Relaxed point defects in Ti4Zn2N (Fd-3m)

Each is one defect in a periodic cell, named by the atoms that it adds and removes. Nearby atoms may have rearranged, and its site needn't be the most stable one. Unless it was free, the lattice is the bulk crystal's, which may come from another functional.

One Zn vacancy (N8Ti32Zn15, net moment 1.5 μB), relaxed in r2SCAN:
55
Lattice="5.7764 0 5.7764 0 -5.7764 -5.7764 17.3293 17.3293 11.5529" pbc="T T T"
Ti 2.853 -5.407 -2.923
Ti 0.369 -2.923 -2.923
Ti 4.273 -3.55 -1.49
Ti 2.227 -1.504 -1.49
Ti 7.217 1.44 -0.65
N 5.766 -0.01 0
N 8.658 2.882 0.014
Zn 6.118 -3.398 0.369
Zn 2.379 0.342 0.369
Ti 4.324 -1.453 0.638
Ti 7.216 -0.583 1.46
Ti 5.194 1.439 1.46
Ti 9.3 1.457 1.48
Ti 7.233 3.523 1.48
N 8.642 0.006 2.9
N 5.782 2.866 2.9
Ti 11.505 2.89 2.898
Ti 8.667 5.728 2.898
Zn 5.262 -0.514 3.27
Zn 11.132 5.356 3.332
Ti 13.015 7.239 3.522
Ti 7.186 1.41 3.568
Zn 9.033 3.257 3.575
Ti 10.089 0.636 4.354
Ti 6.412 4.312 4.354
Zn 11.024 3.3 5.381
Zn 9.076 5.247 5.381
Ti 14.445 8.669 5.738
Ti 17.268 11.491 5.739
Ti 11.546 5.77 5.789
Zn 14.014 6.215 6.214
Zn 11.991 8.237 6.214
Ti 8.608 2.832 6.285
Ti 16.673 7.219 7.226
Ti 12.995 10.897 7.226
Ti 10.081 4.304 8.045
Ti 15.863 10.086 8.008
Zn 13.986 8.209 8.224
Zn 17.706 11.929 8.168
Zn 11.976 6.2 8.256
N 17.33 8.668 8.662
N 14.444 11.554 8.662
Ti 15.882 8.013 10.114
Ti 13.789 10.106 10.114
Ti 17.971 10.12 10.101
Ti 15.896 12.195 10.101
Zn 20.592 11.121 11.031
Ti 18.766 12.99 10.98
Zn 16.897 14.816 11.031
N 17.315 11.539 11.554
N 20.199 14.423 11.563
Ti 15.883 10.106 12.199
Ti 20.864 12.988 12.993
Ti 18.765 15.088 12.993
Zn 20.763 14.987 14.797
